Relaxed crystal structures

Mg2Au2Sn (P-3m1), relaxed in r2SCAN:
{"group": "P-3m1", "cell": {"a": 4.563, "c": 5.837}, "sites": [["Mg", "2d", "1/3", "2/3", 0.6594], ["Au", "2d", "1/3", "2/3", 0.1971], ["Sn", "1a", 0, 0, 0]]}

Mg2Pt2Sn (P-3m1), relaxed in r2SCAN:
{"group": "P-3m1", "cell": {"a": 4.467, "c": 5.531}, "sites": [["Mg", "2d", "1/3", "2/3", 0.6443], ["Pt", "2d", "1/3", "2/3", 0.1585], ["Sn", "1a", 0, 0, 0]]}

Mg2Pt2Sn (P3m1), relaxed in r2SCAN:
{"group": "P3m1", "cell": {"a": 4.462, "c": 5.432}, "sites": [["Mg", "1a", 0, 0, 0], ["Mg", "1b", "1/3", "2/3", 0.6641], ["Pt", "1b", "1/3", "2/3", 0.1676], ["Pt", "1c", "2/3", "1/3", 0.8459], ["Sn", "1c", "2/3", "1/3", 0.3566]]}

Li2Pt2Sn (P3m1), relaxed in r2SCAN:
{"group": "P3m1", "cell": {"a": 4.305, "c": 5.269}, "sites": [["Li", "1a", 0, 0, 0], ["Li", "1b", "1/3", "2/3", 0.6768], ["Pt", "1b", "1/3", "2/3", 0.1709], ["Pt", "1c", "2/3", "1/3", 0.871], ["Sn", "1c", "2/3", "1/3", 0.3781]]}

Li2Pd2Sn (R3m), relaxed in r2SCAN:
{"group": "R3m", "cell": {"a": 4.344, "c": 13.851}, "sites": [["Li", "3a", 0, 0, 0.6], ["Li", "3a", 0, 0, 0.8125], ["Pd", "3a", 0, 0, 0.2125], ["Pd", "3a", 0, 0, 0.4167], ["Sn", "3a", 0, 0, 0.015]]}

Pt2Ga2Sn (P-3m1), relaxed in PBEsol:
{"group": "P-3m1", "cell": {"a": 4.139, "c": 6.217}, "sites": [["Ga", "2d", "1/3", "2/3", 0.634], ["Pt", "2d", "1/3", "2/3", 0.227], ["Sn", "1a", 0, 0, 0]]}

Li2Pd2Sn (R-3m), relaxed in r2SCAN:
{"group": "R-3m", "cell": {"a": 4.398, "c": 13.957}, "sites": [["Li", "6c", 0, 0, 0.204], ["Pd", "6c", 0, 0, 0.3982], ["Sn", "3a", 0, 0, 0]]}

Li2Au2Sn (R-3m), relaxed in PBEsol:
{"group": "R-3m", "cell": {"a": 4.517, "c": 14.484}, "sites": [["Li", "6c", 0, 0, 0.2072], ["Au", "6c", 0, 0, 0.4056], ["Sn", "3a", 0, 0, 0]]}

Na2Au2Sn (R-3m), relaxed in PBEsol:
{"group": "R-3m", "cell": {"a": 4.752, "c": 15.413}, "sites": [["Na", "6c", 0, 0, 0.2061], ["Au", "6c", 0, 0, 0.4032], ["Sn", "3a", 0, 0, 0]]}

Na2Au2Sn (R-3m), relaxed in r2SCAN:
{"group": "R-3m", "cell": {"a": 4.784, "c": 15.534}, "sites": [["Na", "6c", 0, 0, 0.2072], ["Au", "6c", 0, 0, 0.4044], ["Sn", "3a", 0, 0, 0]]}

Li2Ag2Sn (R-3m), relaxed in r2SCAN:
{"group": "R-3m", "cell": {"a": 4.643, "c": 14.183}, "sites": [["Li", "6c", 0, 0, 0.2051], ["Ag", "6c", 0, 0, 0.4017], ["Sn", "3a", 0, 0, 0]]}

Na2Ag2Sn (R-3m), relaxed in r2SCAN:
{"group": "R-3m", "cell": {"a": 4.866, "c": 15.485}, "sites": [["Na", "6c", 0, 0, 0.2062], ["Ag", "6c", 0, 0, 0.3965], ["Sn", "3a", 0, 0, 0]]}

Na2Ag2Sn (R-3m), relaxed in PBEsol:
{"group": "R-3m", "cell": {"a": 4.796, "c": 15.808}, "sites": [["Na", "6c", 0, 0, 0.2029], ["Ag", "6c", 0, 0, 0.3873], ["Sn", "3a", 0, 0, 0]]}

Na2Ag2Sn (P-3m1), relaxed in r2SCAN:
{"group": "P-3m1", "cell": {"a": 4.778, "c": 6.242}, "sites": [["Na", "2d", "1/3", "2/3", 0.6437], ["Ag", "2d", "1/3", "2/3", 0.1121], ["Sn", "1a", 0, 0, 0]]}

Mg2Pd2Sn (R-3m), relaxed in PBEsol:
{"group": "R-3m", "cell": {"a": 4.511, "c": 14.555}, "sites": [["Mg", "6c", 0, 0, 0.2128], ["Pd", "6c", 0, 0, 0.4023], ["Sn", "3a", 0, 0, 0]]}

Mg2Pd2Sn (R-3m), relaxed in r2SCAN:
{"group": "R-3m", "cell": {"a": 4.533, "c": 14.618}, "sites": [["Mg", "6c", 0, 0, 0.2131], ["Pd", "6c", 0, 0, 0.4022], ["Sn", "3a", 0, 0, 0]]}
